Relaxed crystal structures

ZrSi2 (P6422), relaxed in r2SCAN:
{"group": "P6_422", "cell": {"a": 5.003, "c": 6.902}, "sites": [["Zr", "3c", 0.5, 0, 0], ["Si", "6i", 0.1567, 0.3134, 0]]}
